Relaxed surfaces of Li18Cd11SbHSn9S39 (P1)

Miller indices refer to the conventional cell with roughly a = 10.6 Å, b = 12.5 Å, c = 14.8 Å, alpha = 102.0°, beta = 108.5°, gamma = 82.9°. A slab's termination, or an adsorbate's site, needn't be the most stable one. Unless it was free, the lattice is the bulk crystal's, which may come from another functional.

A (-111) slab (22 Cd, 2 H, 36 Li, 78 S, 2 Sb and 18 Sn atoms), relaxed in r2SCAN with the first 79 atoms held:
158
Lattice="15.2427 0 0 -2.8345 17.1978 0 0 0 26.1358" pbc="T T F"
S 2.158 1.704 10.562
Cd 0.032 0.278 10.681
S 7.681 5.015 10.697
Cd 11.062 7.13 10.723
S 13.22 8.485 10.702
Cd 1.418 10.59 10.726
Cd 6.889 14.023 10.659
S 9.063 15.386 10.684
Sn 7.561 0.239 10.758
S 9.606 1.509 10.84
Cd 5.475 3.721 10.784
Sn 13.162 3.718 10.783
Sn 3.506 7.194 10.809
Sn 8.977 10.572 10.784
S 3.582 11.885 10.754
Sn -0.726 13.997 10.812
S 1.294 15.29 10.821
S -0.065 5.012 10.912
S 11.013 11.847 10.908
S 5.498 8.468 10.967
Li 3.732 0.27 11.824
Li 3.039 13.977 11.843
Li 10.702 14.044 11.843
Li 11.416 0.256 11.884
S 5.872 1.474 11.934
S 13.459 1.611 11.911
Li 1.704 3.708 11.878
Li 9.311 3.671 11.92
S 11.42 4.904 11.937
Li 7.234 7.113 11.886
Li -0.357 7.184 11.925
S 9.269 8.488 11.948
Li 12.799 10.557 11.901
S 7.154 11.755 11.855
S -2.444 15.264 11.938
S 5.083 15.362 11.909
S 3.702 5.076 11.968
S 1.763 8.377 11.985
S -0.42 11.916 11.973
Li 14.162 1.961 14.245
S 1.034 3.183 14.194
S 8.633 3.281 14.226
S 6.623 6.476 14.15
S 14.122 6.752 14.209
Li 2.631 8.737 14.236
S 12.131 10.044 14.211
Cd 7.865 12.284 14.221
S 2.372 13.663 14.225
S 10.018 13.661 14.196
Li -1.781 15.718 14.248
Li 5.772 15.815 14.217
S 7.93 16.958 14.202
S 0.214 17.114 14.185
Li 6.584 1.968 14.259
Li 4.469 5.37 14.267
Li 12.087 5.376 14.257
Li 9.976 8.826 14.254
Li 0.326 12.305 14.26
H 4.528 9.321 14.354
Sb 4.038 12.159 15.142
S 0.72 10.087 15.225
S 4.809 3.227 15.298
S 10.325 6.666 15.251
Cd 5.868 8.636 15.253
S 6.027 13.664 15.318
S 11.68 16.989 15.275
Sn 2.758 1.987 15.373
Sn 8.302 5.348 15.433
Sn -1.353 8.848 15.356
S 8.184 10.066 15.442
S -1.337 13.637 15.444
Sn 9.627 15.76 15.39
Cd 10.35 1.942 15.55
S 12.536 3.301 15.46
Cd 0.636 5.368 15.453
S 2.815 6.679 15.494
Cd 11.797 12.234 15.458
Cd 1.997 15.831 15.498
S 4.182 17.117 15.481
S 2.513 13.39 7.088
S 1.06 3.387 7.224
S 8.736 3.403 7.173
S 6.684 6.725 7.164
S -1.062 6.842 7.158
S 12.166 10.115 7.162
S 4.539 10.22 7.184
S 10.022 13.67 7.165
S 8.027 16.979 7.166
H 0.366 16.187 7.364
Li 4.625 5.653 7.534
Li 0.453 12.29 7.55
Li 5.973 15.801 7.54
Li 14.356 2.043 7.59
Li 12.28 5.518 7.576
Li 10.152 8.936 7.573
Li 2.564 8.978 7.583
Li 8.045 12.39 7.581
Li -1.466 15.699 7.615
Cd 6.729 2.158 7.812
Sb 2.648 1.876 8.179
S 11.798 16.965 8.242
S 4.661 3.404 8.32
S 10.363 6.685 8.298
S 0.638 10.101 8.338
S 6.138 13.579 8.283
Cd 1.663 15.406 8.294
Sn 8.278 5.487 8.416
Sn -1.441 8.864 8.39
Sn 4.107 12.216 8.447
Sn 9.688 15.706 8.365
S 4.006 16.965 8.449
Cd 10.451 1.894 8.487
S 12.563 3.325 8.468
Cd 0.61 5.535 8.534
S 2.833 6.808 8.511
S 8.365 10.203 8.489
Cd 11.662 12.223 8.478
S -1.349 13.541 8.526
Cd 6.14 8.841 8.576
S 3.463 11.99 17.508
S 2.112 1.577 17.647
S 13.22 8.477 17.623
Cd 15.146 0.236 17.732
Cd 5.574 3.683 17.743
S 7.771 4.959 17.698
Cd 11.024 6.982 17.693
Cd 1.299 10.522 17.687
S 8.98 15.348 17.656
Sn 7.634 0.301 17.818
Sn 13.083 3.704 17.807
S -0.035 4.926 17.835
Sn 3.409 7.073 17.814
S 5.467 8.36 17.772
Sn 8.87 10.502 17.762
S 10.923 11.818 17.791
Sn -0.791 13.994 17.783
Cd 6.761 14.003 17.786
S 9.618 1.616 17.914
S 1.247 15.299 17.863
Li 5.212 10.613 18.443
Li 7.367 7.138 18.525
Li 3.183 14.139 18.512
Li 3.897 0.33 18.609
Li 11.474 0.384 18.616
Li 1.859 3.765 18.593
Li -0.268 7.156 18.598
Li 12.849 10.636 18.558
Li 10.767 14.05 18.569
S 9.314 8.48 18.917
S 7.229 11.793 18.93
S -0.42 11.929 18.932
S 5.9 1.481 18.97
S 13.47 1.629 18.973
S 3.811 5.048 19.01
S 1.766 8.386 18.971
S -2.464 15.237 18.95
S 5.097 15.417 19.011
S 11.546 4.976 19.051
